Relaxed structures from a DFT study of interstitial B at the (114)[1-10] symmetric tilt grain boundary in C11b WSi2

They can include metastable forms and reference structures, such as a clean host or a free molecule. Learned potentials proposed many of the starting structures, and made any amorphous part.

A slab (1 B, 96 Si and 48 W atoms), relaxed in r2SCAN with the first 24 atoms held:
145
Lattice="6.8128 -5.9878 0 6.8128 5.9878 0 0 0 37.21" pbc="T T F"
Si 1.984 0.124 16.901
Si 6.526 0.124 16.901
Si 11.068 0.124 16.901
Si 6.538 -2.527 17.208
Si 4.267 3.461 17.208
Si 8.809 3.461 17.208
W 6.48 -5.102 17.763
W 4.209 0.886 17.763
W 8.751 0.886 17.763
Si 4.564 -1.54 18.155
Si 9.106 -1.54 18.155
Si 6.835 4.448 18.155
Si 7.688 -3.392 19.041
Si 5.416 2.596 19.041
Si 9.958 2.596 19.041
W 2.389 -0.975 19.374
W 6.931 -0.975 19.374
W 11.473 -0.975 19.374
Si 2.749 1.519 19.88
Si 7.291 1.519 19.88
Si 11.833 1.519 19.88
Si 4.812 -1.76 20.519
Si 9.355 -1.76 20.519
Si 7.083 4.228 20.519
Si 6.554 -5.511 6.497
Si 4.283 0.477 6.497
Si 8.825 0.477 6.497
W 2.011 0.801 7.522
W 6.553 0.801 7.522
W 11.095 0.801 7.522
Si 1.989 -1.67 7.927
Si 6.531 -1.67 7.927
Si 11.073 -1.67 7.927
Si 6.547 -4.018 8.268
Si 4.276 1.97 8.268
Si 8.818 1.97 8.268
W 4.269 -0.77 8.923
W 8.811 -0.77 8.923
W 6.54 5.218 8.923
Si 4.272 -3.314 9.294
Si 8.814 -3.314 9.294
Si 6.543 2.674 9.294
Si 1.999 0.069 9.887
Si 6.541 0.069 9.887
Si 11.083 0.069 9.887
W 6.542 -2.485 10.414
W 4.271 3.503 10.414
W 8.813 3.503 10.414
Si 6.541 -5.044 10.833
Si 4.27 0.944 10.833
Si 8.812 0.944 10.833
Si 4.27 -1.641 11.351
Si 8.812 -1.641 11.351
Si 6.541 4.347 11.351
W 8.813 -4.191 11.864
W 6.542 1.796 11.864
W 11.084 1.796 11.864
Si 2 -0.769 12.36
Si 6.541 -0.769 12.36
Si 11.083 -0.769 12.36
Si 6.542 -3.347 12.845
Si 4.271 2.641 12.845
Si 8.813 2.641 12.845
W 4.27 0.079 13.333
W 8.812 0.079 13.333
W 13.354 0.079 13.333
Si 4.269 -2.494 13.858
Si 8.811 -2.494 13.858
Si 6.54 3.494 13.857
Si 2.001 0.923 14.329
Si 6.542 0.923 14.329
Si 11.084 0.923 14.329
W 1.998 -1.629 14.841
W 6.54 -1.629 14.84
W 11.082 -1.629 14.841
Si 6.549 -4.224 15.323
Si 4.278 1.764 15.323
Si 8.82 1.764 15.323
Si 4.258 -0.766 15.773
Si 8.8 -0.766 15.773
Si 6.529 5.222 15.773
W 4.295 -3.345 16.298
W 8.837 -3.345 16.299
W 6.566 2.642 16.298
W 7.211 -5.219 20.922
W 4.941 0.769 20.921
W 9.481 0.767 20.924
Si 7.106 -2.66 21.408
Si 4.834 3.328 21.407
Si 9.376 3.327 21.404
Si 2.625 -0.074 21.881
Si 7.168 -0.078 21.881
Si 11.708 -0.077 21.88
W 4.872 -3.505 22.368
W 9.415 -3.502 22.372
W 7.144 2.484 22.368
Si 4.891 -0.913 22.918
Si 9.432 -0.916 22.926
Si 7.16 5.075 22.918
Si 7.15 -4.352 23.366
Si 4.877 1.634 23.365
Si 9.419 1.632 23.362
W 2.62 -1.786 23.85
W 7.163 -1.787 23.86
W 4.893 4.203 23.861
Si 2.615 0.781 24.382
Si 7.155 0.767 24.374
Si 11.7 0.773 24.374
Si 4.892 -2.638 24.842
Si 7.156 3.344 24.839
Si 9.428 -2.634 24.863
W 0.345 -0.059 25.353
W 4.889 -0.063 25.35
W 9.43 -0.069 25.366
Si 9.431 2.487 25.849
Si 7.156 -3.502 25.86
Si 4.889 2.49 25.86
Si 2.619 -0.917 26.343
Si 7.166 -0.905 26.395
Si 11.691 -0.91 26.378
W 2.618 1.646 26.823
W 7.159 1.649 26.793
W 11.702 1.651 26.801
Si 4.891 -1.794 27.313
Si 7.17 4.197 27.298
Si 9.431 -1.803 27.375
Si 7.159 -5.168 27.921
Si 4.923 0.809 27.912
Si 9.409 0.821 27.911
W 9.419 3.381 28.246
W 7.127 -2.641 28.315
W 4.938 3.355 28.279
Si 2.584 -0.035 28.792
Si 11.727 0.104 28.945
Si 7.132 0.101 29.029
Si 4.77 -3.531 29.306
Si 7.251 2.435 29.288
Si 3.073 2.305 29.439
W 4.827 -1.066 29.682
W 9.406 -1.005 29.728
W 7.142 4.907 29.681
B 8.311 -2.867 30.143
Si 11.688 -1.46 30.677
Si 2.579 -1.326 30.73
Si 7.042 -1.517 30.764

A slab (1 B, 96 Si and 48 W atoms), relaxed in r2SCAN with the first 24 atoms held:
145
Lattice="6.8128 -5.9878 0 6.8128 5.9878 0 0 0 37.21" pbc="T T F"
Si 1.984 0.124 16.901
Si 6.526 0.124 16.901
Si 11.068 0.124 16.901
Si 6.538 -2.527 17.208
Si 4.267 3.461 17.208
Si 8.809 3.461 17.208
W 6.48 -5.102 17.763
W 4.209 0.886 17.763
W 8.751 0.886 17.763
Si 4.564 -1.54 18.155
Si 9.106 -1.54 18.155
Si 6.835 4.448 18.155
Si 7.688 -3.392 19.041
Si 5.416 2.596 19.041
Si 9.958 2.596 19.041
W 2.389 -0.975 19.374
W 6.931 -0.975 19.374
W 11.473 -0.975 19.374
Si 2.749 1.519 19.88
Si 7.291 1.519 19.88
Si 11.833 1.519 19.88
Si 4.812 -1.76 20.519
Si 9.355 -1.76 20.519
Si 7.083 4.228 20.519
Si 6.613 -5.526 6.487
Si 4.304 0.309 6.499
Si 8.852 0.522 6.456
W 6.578 0.837 7.485
W 11.119 0.851 7.491
W 2.07 0.84 7.552
Si 1.976 -1.625 7.895
Si 6.407 -1.62 7.881
Si 10.981 -1.568 7.905
Si 4.385 2.151 7.914
Si 6.502 -3.973 8.216
Si 8.823 2.027 8.226
W 8.781 -0.681 8.905
W 6.495 5.247 8.928
W 4.248 -0.71 8.999
Si 8.628 -3.087 9.061
Si 4.251 -3.273 9.28
Si 6.538 2.694 9.275
B 3.171 1.48 9.555
Si 1.844 -0.041 9.93
Si 6.544 0.104 9.86
Si 11.059 0.1 9.874
W 6.534 -2.468 10.404
W 4.243 3.483 10.383
W 8.804 3.505 10.429
Si 6.513 -5.018 10.828
Si 8.809 0.958 10.845
Si 4.428 0.858 10.984
Si 8.8 -1.631 11.326
Si 6.513 4.347 11.349
Si 4.254 -1.659 11.372
W 8.816 -4.192 11.837
W 6.551 1.812 11.868
W 11.079 1.803 11.863
Si 11.077 -0.763 12.344
Si 1.99 -0.773 12.378
Si 6.554 -0.774 12.367
Si 6.55 -3.344 12.836
Si 4.269 2.655 12.843
Si 8.822 2.649 12.853
W 4.27 0.076 13.349
W 8.812 0.079 13.326
W 13.348 0.085 13.329
Si 4.273 -2.497 13.867
Si 8.807 -2.493 13.851
Si 6.542 3.501 13.861
Si 2.001 0.935 14.315
Si 6.546 0.927 14.336
Si 11.084 0.923 14.329
W 1.999 -1.626 14.843
W 6.539 -1.627 14.836
W 11.078 -1.629 14.829
Si 6.548 -4.224 15.322
Si 4.276 1.764 15.328
Si 8.821 1.763 15.325
Si 4.258 -0.772 15.787
Si 8.799 -0.767 15.773
Si 6.527 5.224 15.773
W 4.295 -3.347 16.298
W 8.837 -3.344 16.292
W 6.565 2.644 16.295
W 7.211 -5.219 20.922
W 4.94 0.768 20.923
W 9.482 0.768 20.922
Si 7.104 -2.66 21.407
Si 4.833 3.327 21.407
Si 9.375 3.327 21.407
Si 2.624 -0.077 21.88
Si 7.166 -0.077 21.88
Si 11.708 -0.077 21.88
W 4.871 -3.505 22.366
W 9.413 -3.505 22.366
W 7.143 2.483 22.366
Si 4.889 -0.915 22.922
Si 9.43 -0.915 22.922
Si 7.16 5.073 22.922
Si 7.147 -4.354 23.365
Si 4.877 1.633 23.365
Si 9.418 1.633 23.365
W 2.62 -1.788 23.858
W 7.162 -1.788 23.858
W 4.891 4.2 23.858
Si 2.612 0.771 24.374
Si 7.154 0.771 24.374
Si 11.696 0.771 24.374
Si 4.887 -2.641 24.848
Si 9.429 -2.641 24.848
Si 7.158 3.347 24.848
W 0.344 -0.067 25.352
W 4.886 -0.067 25.352
W 9.428 -0.067 25.352
Si 7.157 -3.502 25.862
Si 4.886 2.486 25.862
Si 9.428 2.486 25.862
Si 2.615 -0.918 26.382
Si 7.157 -0.918 26.382
Si 11.699 -0.918 26.382
W 2.617 1.642 26.795
W 7.159 1.642 26.795
W 11.701 1.642 26.795
Si 4.887 -1.793 27.327
Si 9.429 -1.793 27.327
Si 7.158 4.194 27.327
Si 7.157 -5.173 27.925
Si 4.886 0.815 27.925
Si 9.428 0.815 27.925
W 7.158 -2.631 28.287
W 4.887 3.357 28.287
W 9.429 3.357 28.287
Si 2.617 0.111 28.946
Si 7.159 0.11 28.946
Si 11.7 0.111 28.946
Si 4.887 -3.529 29.288
Si 9.428 -3.529 29.288
Si 7.157 2.459 29.288
W 4.89 -1.058 29.691
W 9.432 -1.058 29.691
W 7.161 4.93 29.691
Si 2.619 -1.387 30.714
Si 7.161 -1.387 30.714
Si 11.703 -1.387 30.714

A slab (1 B, 96 Si and 48 W atoms), relaxed in r2SCAN with the first 24 atoms held:
145
Lattice="6.8128 -5.9878 0 6.8128 5.9878 0 0 0 37.21" pbc="T T F"
Si 1.984 0.124 16.901
Si 6.526 0.124 16.901
Si 11.068 0.124 16.901
Si 6.538 -2.527 17.208
Si 4.267 3.461 17.208
Si 8.809 3.461 17.208
W 6.48 -5.102 17.763
W 4.209 0.886 17.763
W 8.751 0.886 17.763
Si 4.564 -1.54 18.155
Si 9.106 -1.54 18.155
Si 6.835 4.448 18.155
Si 7.688 -3.392 19.041
Si 5.416 2.596 19.041
Si 9.958 2.596 19.041
W 2.389 -0.975 19.374
W 6.931 -0.975 19.374
W 11.473 -0.975 19.374
Si 2.749 1.519 19.88
Si 7.291 1.519 19.88
Si 11.833 1.519 19.88
Si 4.812 -1.76 20.519
Si 9.355 -1.76 20.519
Si 7.083 4.228 20.519
Si 8.936 0.342 6.449
Si 6.588 -5.451 6.483
Si 4.291 0.399 6.535
B 7.664 -1.007 7.071
W 2.024 0.778 7.532
W 11.152 0.792 7.531
W 6.571 0.853 7.487
Si 6.087 -1.824 7.771
Si 11.199 -1.672 7.908
Si 8.721 4.291 7.926
Si 8.843 1.955 8.19
Si 4.248 1.967 8.263
Si 6.58 -4.16 8.42
W 4.221 -0.773 8.93
W 8.847 -0.781 8.898
W 6.555 5.242 8.964
Si 4.239 -3.32 9.305
Si 8.815 -3.311 9.3
Si 6.563 2.68 9.308
Si 6.542 0.059 9.839
Si 1.991 0.071 9.916
Si 11.082 0.067 9.903
W 6.543 -2.48 10.386
W 4.272 3.511 10.409
W 8.815 3.511 10.416
Si 4.281 0.951 10.836
Si 8.806 0.956 10.82
Si 6.54 -5.043 10.87
Si 4.27 -1.636 11.354
Si 8.816 -1.641 11.355
Si 6.541 4.349 11.365
W 8.815 -4.185 11.864
W 6.543 1.794 11.851
W 11.084 1.799 11.867
Si 6.544 -0.763 12.345
Si 2.004 -0.772 12.369
Si 11.081 -0.767 12.367
Si 6.541 -3.338 12.837
Si 4.27 2.642 12.845
Si 8.815 2.637 12.846
W 4.27 0.082 13.332
W 8.813 0.08 13.333
W 13.355 0.08 13.343
Si 4.27 -2.494 13.858
Si 8.81 -2.492 13.857
Si 6.541 3.491 13.861
Si 2.001 0.925 14.333
Si 6.542 0.922 14.326
Si 11.084 0.924 14.334
W 1.998 -1.629 14.84
W 6.54 -1.628 14.836
W 11.083 -1.63 14.84
Si 6.549 -4.221 15.322
Si 4.279 1.764 15.323
Si 8.819 1.763 15.322
Si 4.258 -0.765 15.773
Si 8.799 -0.765 15.773
Si 6.529 5.222 15.776
W 4.296 -3.344 16.3
W 8.838 -3.344 16.299
W 6.567 2.642 16.298
W 7.211 -5.22 20.922
W 4.94 0.768 20.923
W 9.482 0.768 20.923
Si 7.104 -2.66 21.407
Si 4.833 3.327 21.407
Si 9.375 3.327 21.407
Si 2.624 -0.077 21.88
Si 7.166 -0.078 21.88
Si 11.708 -0.077 21.88
W 4.871 -3.505 22.367
W 9.413 -3.505 22.367
W 7.142 2.483 22.367
Si 4.888 -0.915 22.922
Si 9.43 -0.915 22.922
Si 7.159 5.073 22.922
Si 7.147 -4.354 23.365
Si 4.877 1.633 23.365
Si 9.418 1.633 23.365
W 2.62 -1.788 23.859
W 7.162 -1.788 23.859
W 4.891 4.2 23.859
Si 2.612 0.771 24.374
Si 7.154 0.771 24.374
Si 11.696 0.771 24.374
Si 4.887 -2.641 24.848
Si 9.429 -2.641 24.848
Si 7.158 3.347 24.848
W 0.344 -0.067 25.352
W 4.886 -0.067 25.352
W 9.428 -0.067 25.352
Si 7.157 -3.502 25.863
Si 4.886 2.486 25.863
Si 9.428 2.486 25.863
Si 2.615 -0.918 26.382
Si 7.157 -0.918 26.382
Si 11.698 -0.918 26.382
W 2.617 1.642 26.795
W 7.159 1.642 26.795
W 11.701 1.642 26.795
Si 4.887 -1.793 27.327
Si 9.429 -1.793 27.327
Si 7.158 4.195 27.327
Si 7.157 -5.173 27.925
Si 4.886 0.815 27.925
Si 9.428 0.815 27.925
W 7.157 -2.631 28.287
W 4.886 3.357 28.287
W 9.428 3.357 28.287
Si 2.617 0.11 28.946
Si 7.159 0.11 28.946
Si 11.701 0.11 28.946
Si 4.885 -3.529 29.288
Si 9.427 -3.529 29.288
Si 7.156 2.459 29.288
W 4.891 -1.058 29.691
W 9.433 -1.058 29.691
W 7.162 4.93 29.691
Si 2.62 -1.387 30.715
Si 7.162 -1.387 30.715
Si 11.704 -1.387 30.715

A slab (1 B, 96 Si and 48 W atoms), relaxed in r2SCAN with the first 24 atoms held:
145
Lattice="6.8128 -5.9878 0 6.8128 5.9878 0 0 0 37.21" pbc="T T F"
Si 1.984 0.124 16.901
Si 6.526 0.124 16.901
Si 11.068 0.124 16.901
Si 6.538 -2.527 17.208
Si 4.267 3.461 17.208
Si 8.809 3.461 17.208
W 6.48 -5.102 17.763
W 4.209 0.886 17.763
W 8.751 0.886 17.763
Si 4.564 -1.54 18.155
Si 9.106 -1.54 18.155
Si 6.835 4.448 18.155
Si 7.688 -3.392 19.041
Si 5.416 2.596 19.041
Si 9.958 2.596 19.041
W 2.389 -0.975 19.374
W 6.931 -0.975 19.374
W 11.473 -0.975 19.374
Si 2.749 1.519 19.88
Si 7.291 1.519 19.88
Si 11.833 1.519 19.88
Si 4.812 -1.76 20.519
Si 9.355 -1.76 20.519
Si 7.083 4.228 20.519
Si 6.554 -5.511 6.497
Si 4.283 0.476 6.497
Si 8.825 0.476 6.497
W 2.011 0.801 7.522
W 6.553 0.801 7.522
W 11.095 0.801 7.522
Si 1.989 -1.67 7.926
Si 6.531 -1.67 7.926
Si 11.073 -1.67 7.926
Si 6.547 -4.018 8.268
Si 4.276 1.97 8.268
Si 8.818 1.97 8.268
W 4.269 -0.77 8.922
W 8.811 -0.77 8.922
W 6.54 5.218 8.922
Si 4.272 -3.314 9.293
Si 8.814 -3.314 9.293
Si 6.543 2.674 9.293
Si 1.999 0.068 9.887
Si 6.541 0.068 9.887
Si 11.083 0.068 9.887
W 6.542 -2.485 10.414
W 4.271 3.503 10.414
W 8.813 3.503 10.414
Si 6.541 -5.044 10.833
Si 4.27 0.944 10.833
Si 8.812 0.944 10.833
Si 4.27 -1.641 11.351
Si 8.812 -1.641 11.351
Si 6.541 4.347 11.351
W 8.813 -4.192 11.864
W 6.542 1.796 11.864
W 11.084 1.796 11.864
Si 1.999 -0.769 12.36
Si 6.541 -0.769 12.36
Si 11.083 -0.769 12.36
Si 6.542 -3.347 12.845
Si 4.271 2.641 12.845
Si 8.813 2.641 12.845
W 4.27 0.079 13.333
W 8.812 0.079 13.333
W 13.354 0.079 13.333
Si 4.269 -2.494 13.857
Si 8.811 -2.494 13.857
Si 6.54 3.494 13.857
Si 2 0.923 14.329
Si 6.542 0.923 14.329
Si 11.084 0.923 14.329
W 1.998 -1.629 14.84
W 6.54 -1.629 14.84
W 11.082 -1.629 14.84
Si 6.549 -4.224 15.323
Si 4.278 1.764 15.323
Si 8.82 1.764 15.323
Si 4.258 -0.766 15.773
Si 8.8 -0.766 15.773
Si 6.529 5.222 15.773
W 4.295 -3.345 16.298
W 8.837 -3.345 16.298
W 6.566 2.643 16.298
W 7.211 -5.219 20.922
W 4.94 0.768 20.922
W 9.481 0.767 20.923
Si 7.104 -2.659 21.407
Si 4.833 3.327 21.407
Si 9.375 3.328 21.406
Si 2.624 -0.076 21.879
Si 7.167 -0.077 21.883
Si 11.707 -0.077 21.88
W 4.871 -3.504 22.366
W 9.413 -3.504 22.368
W 7.142 2.484 22.368
Si 4.889 -0.912 22.921
Si 9.43 -0.915 22.923
Si 7.158 5.075 22.921
Si 7.147 -4.353 23.365
Si 4.878 1.634 23.365
Si 9.416 1.632 23.363
W 2.618 -1.787 23.855
W 7.161 -1.788 23.861
W 4.892 4.201 23.858
Si 2.611 0.775 24.375
Si 7.153 0.772 24.381
Si 11.695 0.769 24.372
Si 4.888 -2.64 24.844
Si 7.155 3.345 24.847
Si 9.431 -2.639 24.852
W 4.888 -0.065 25.349
W 0.342 -0.064 25.354
W 9.426 -0.068 25.355
Si 7.152 -3.508 25.851
Si 4.886 2.487 25.863
Si 9.429 2.489 25.857
Si 2.617 -0.913 26.36
Si 7.157 -0.908 26.395
Si 11.695 -0.913 26.377
W 2.619 1.644 26.808
W 11.698 1.649 26.8
W 7.159 1.654 26.805
Si 4.888 -1.794 27.309
Si 9.42 -1.778 27.342
Si 7.152 4.208 27.32
Si 7.149 -5.169 27.945
Si 4.934 0.827 27.943
Si 9.407 0.808 27.933
W 7.115 -2.668 28.307
W 4.901 3.373 28.283
W 9.418 3.378 28.264
Si 2.649 0 28.827
Si 11.704 0.089 28.954
Si 7.189 0.223 29.102
Si 4.741 -3.555 29.282
Si 9.58 -3.54 29.28
Si 7.171 2.505 29.308
W 4.988 -1.068 29.66
W 9.4 -1.068 29.7
W 7.176 4.946 29.704
B 7.139 -1.403 30.209
Si 2.676 -1.357 30.697
Si 11.702 -1.43 30.711
Si 7.996 -3.074 30.905

A slab (1 B, 96 Si and 48 W atoms), relaxed in r2SCAN with the first 24 atoms held:
145
Lattice="6.8128 -5.9878 0 6.8128 5.9878 0 0 0 37.21" pbc="T T F"
Si 1.984 0.124 16.901
Si 6.526 0.124 16.901
Si 11.068 0.124 16.901
Si 6.538 -2.527 17.208
Si 4.267 3.461 17.208
Si 8.809 3.461 17.208
W 6.48 -5.102 17.763
W 4.209 0.886 17.763
W 8.751 0.886 17.763
Si 4.564 -1.54 18.155
Si 9.106 -1.54 18.155
Si 6.835 4.448 18.155
Si 7.688 -3.392 19.041
Si 5.416 2.596 19.041
Si 9.958 2.596 19.041
W 2.389 -0.975 19.374
W 6.931 -0.975 19.374
W 11.473 -0.975 19.374
Si 2.749 1.519 19.88
Si 7.291 1.519 19.88
Si 11.833 1.519 19.88
Si 4.812 -1.76 20.519
Si 9.355 -1.76 20.519
Si 7.083 4.228 20.519
Si 6.553 -5.511 6.497
Si 4.282 0.477 6.497
Si 8.824 0.477 6.497
W 2.011 0.801 7.522
W 6.553 0.801 7.521
W 11.095 0.801 7.521
Si 1.989 -1.67 7.926
Si 6.531 -1.67 7.926
Si 11.073 -1.67 7.926
Si 6.546 -4.018 8.268
Si 4.276 1.97 8.268
Si 8.817 1.97 8.268
W 4.269 -0.77 8.922
W 8.81 -0.77 8.922
W 6.54 5.218 8.922
Si 4.272 -3.314 9.293
Si 8.814 -3.314 9.293
Si 6.543 2.674 9.293
Si 1.999 0.069 9.887
Si 6.541 0.069 9.887
Si 11.083 0.069 9.887
W 6.542 -2.485 10.414
W 4.271 3.503 10.414
W 8.813 3.503 10.414
Si 6.541 -5.044 10.833
Si 4.27 0.944 10.833
Si 8.812 0.944 10.833
Si 4.27 -1.641 11.351
Si 8.812 -1.641 11.351
Si 6.541 4.347 11.351
W 8.813 -4.191 11.864
W 6.542 1.796 11.864
W 11.084 1.796 11.864
Si 1.999 -0.769 12.36
Si 6.541 -0.769 12.36
Si 11.083 -0.769 12.36
Si 6.542 -3.347 12.845
Si 4.271 2.641 12.845
Si 8.813 2.641 12.845
W 4.27 0.079 13.333
W 8.812 0.079 13.333
W 13.354 0.079 13.333
Si 4.269 -2.494 13.857
Si 8.811 -2.494 13.857
Si 6.54 3.494 13.857
Si 2 0.923 14.329
Si 6.542 0.923 14.329
Si 11.084 0.923 14.329
W 1.998 -1.629 14.84
W 6.54 -1.629 14.84
W 11.082 -1.629 14.84
Si 6.549 -4.224 15.323
Si 4.278 1.764 15.323
Si 8.82 1.764 15.323
Si 4.258 -0.766 15.773
Si 8.8 -0.766 15.773
Si 6.529 5.222 15.773
W 4.295 -3.345 16.298
W 8.837 -3.345 16.298
W 6.566 2.643 16.298
W 7.211 -5.22 20.923
W 4.941 0.77 20.925
W 9.481 0.767 20.92
Si 7.105 -2.66 21.408
Si 4.833 3.328 21.408
Si 9.374 3.329 21.405
Si 2.624 -0.076 21.88
Si 7.166 -0.077 21.881
Si 11.707 -0.078 21.879
W 4.871 -3.503 22.365
W 9.413 -3.503 22.37
W 7.141 2.485 22.369
Si 4.888 -0.909 22.923
Si 9.429 -0.919 22.918
Si 7.158 5.073 22.92
Si 7.148 -4.353 23.366
Si 4.875 1.638 23.37
Si 9.416 1.631 23.354
W 2.619 -1.786 23.854
W 7.161 -1.788 23.865
W 4.887 4.201 23.864
Si 2.611 0.775 24.382
Si 7.151 0.774 24.379
Si 11.696 0.765 24.363
Si 4.89 -2.638 24.837
Si 9.429 -2.637 24.865
Si 7.149 3.35 24.851
W 0.338 -0.068 25.35
W 9.427 -0.068 25.345
W 4.886 -0.062 25.354
Si 9.423 2.483 25.817
Si 7.16 -3.499 25.868
Si 4.881 2.491 25.879
Si 2.61 -0.892 26.376
Si 7.157 -0.918 26.396
Si 11.693 -0.911 26.392
W 7.152 1.638 26.803
W 2.618 1.658 26.806
W 11.703 1.654 26.806
Si 4.875 -1.803 27.289
Si 7.131 4.21 27.342
Si 9.429 -1.78 27.378
Si 9.402 0.776 27.831
Si 7.224 -5.188 27.914
Si 4.863 0.813 27.967
W 9.451 3.311 28.216
W 7.107 -2.662 28.316
W 4.858 3.364 28.324
B 4.74 -3.403 28.951
Si 2.655 -0.042 29.023
Si 7.145 0.155 29.015
Si 11.765 0.382 29.015
Si 9.38 -3.56 29.292
Si 7.181 2.512 29.295
W 4.936 -1.211 29.666
W 9.471 -0.896 29.723
W 7.161 4.955 29.71
Si 9.962 1.724 30.186
Si 2.616 -1.846 30.731
Si 7.215 -1.478 30.687
Si 11.728 -1.291 30.679

A slab (96 Si and 48 W atoms), relaxed in r2SCAN with the first 24 atoms held:
144
Lattice="6.8128 -5.9878 0 6.8128 5.9878 0 0 0 37.21" pbc="T T F"
Si 1.984 0.124 16.901
Si 6.526 0.124 16.901
Si 11.068 0.124 16.901
Si 6.538 -2.527 17.208
Si 4.267 3.461 17.208
Si 8.809 3.461 17.208
W 6.48 -5.102 17.763
W 4.209 0.886 17.763
W 8.751 0.886 17.763
Si 4.564 -1.54 18.155
Si 9.106 -1.54 18.155
Si 6.835 4.448 18.155
Si 7.688 -3.392 19.041
Si 5.416 2.596 19.041
Si 9.958 2.596 19.041
W 2.389 -0.975 19.374
W 6.931 -0.975 19.374
W 11.473 -0.975 19.374
Si 2.749 1.519 19.88
Si 7.291 1.519 19.88
Si 11.833 1.519 19.88
Si 4.812 -1.76 20.519
Si 9.355 -1.76 20.519
Si 7.083 4.228 20.519
Si 6.553 -5.511 6.497
Si 4.282 0.477 6.497
Si 8.824 0.477 6.497
W 2.01 0.801 7.522
W 6.552 0.801 7.522
W 11.094 0.801 7.522
Si 1.99 -1.67 7.926
Si 6.532 -1.67 7.926
Si 11.074 -1.67 7.926
Si 6.546 -4.018 8.268
Si 4.275 1.97 8.268
Si 8.817 1.97 8.268
W 4.269 -0.77 8.922
W 8.811 -0.77 8.922
W 6.54 5.218 8.922
Si 4.272 -3.314 9.293
Si 8.814 -3.314 9.293
Si 6.543 2.674 9.293
Si 1.999 0.068 9.887
Si 6.541 0.068 9.887
Si 11.083 0.068 9.887
W 6.542 -2.485 10.414
W 4.271 3.503 10.414
W 8.813 3.503 10.414
Si 6.541 -5.044 10.833
Si 4.27 0.944 10.833
Si 8.812 0.944 10.833
Si 4.27 -1.641 11.351
Si 8.812 -1.641 11.351
Si 6.541 4.347 11.351
W 8.813 -4.191 11.864
W 6.542 1.796 11.864
W 11.084 1.796 11.864
Si 1.999 -0.769 12.36
Si 6.541 -0.769 12.36
Si 11.083 -0.769 12.36
Si 6.542 -3.347 12.845
Si 4.271 2.641 12.845
Si 8.813 2.641 12.845
W 4.27 0.079 13.333
W 8.812 0.079 13.333
W 13.354 0.079 13.333
Si 4.269 -2.494 13.857
Si 8.811 -2.494 13.857
Si 6.54 3.493 13.857
Si 2 0.923 14.329
Si 6.542 0.923 14.329
Si 11.084 0.923 14.329
W 1.998 -1.629 14.84
W 6.54 -1.629 14.84
W 11.082 -1.629 14.84
Si 6.549 -4.224 15.323
Si 4.278 1.764 15.323
Si 8.82 1.764 15.323
Si 4.258 -0.766 15.773
Si 8.8 -0.766 15.773
Si 6.529 5.222 15.773
W 4.295 -3.345 16.298
W 8.837 -3.345 16.298
W 6.566 2.643 16.298
W 7.21 -5.219 20.921
W 4.941 0.768 20.924
W 9.481 0.768 20.918
Si 7.104 -2.661 21.407
Si 4.833 3.325 21.406
Si 9.374 3.328 21.406
Si 2.624 -0.077 21.882
Si 7.165 -0.078 21.882
Si 11.706 -0.078 21.881
W 4.871 -3.505 22.365
W 9.415 -3.504 22.368
W 7.141 2.486 22.371
Si 4.887 -0.915 22.923
Si 9.43 -0.915 22.921
Si 7.159 5.077 22.922
Si 7.149 -4.355 23.366
Si 4.876 1.63 23.373
Si 9.417 1.632 23.36
W 2.617 -1.787 23.85
W 7.163 -1.788 23.855
W 4.889 4.199 23.855
Si 2.611 0.771 24.383
Si 7.151 0.77 24.379
Si 11.694 0.776 24.379
Si 4.89 -2.636 24.85
Si 7.155 3.351 24.849
Si 9.428 -2.643 24.857
W 9.418 -0.067 25.344
W 0.347 -0.068 25.35
W 4.889 -0.075 25.36
Si 9.436 2.488 25.837
Si 7.152 -3.495 25.87
Si 4.882 2.484 25.878
Si 11.698 -0.945 26.34
Si 2.619 -0.896 26.383
Si 7.152 -0.917 26.374
W 7.149 1.644 26.822
W 11.703 1.607 26.762
W 2.623 1.653 26.807
Si 9.411 -1.775 27.346
Si 7.17 4.229 27.33
Si 4.875 -1.885 27.357
Si 7.158 -5.143 27.949
Si 4.839 0.799 27.94
Si 9.483 0.835 27.879
W 9.395 3.333 28.24
W 7.183 -2.596 28.292
W 4.864 3.395 28.308
Si 11.728 -0.009 28.743
Si 7.133 0.041 28.881
Si 2.612 0.038 29.064
Si 9.438 -3.543 29.285
Si 7.103 2.535 29.287
W 4.895 -1.09 29.645
W 9.444 -0.926 29.737
W 7.153 4.981 29.706
Si 9.028 1.56 30.286
Si 7.127 -1.52 30.65
Si 2.645 -1.855 30.676
Si 11.707 -1.179 30.743
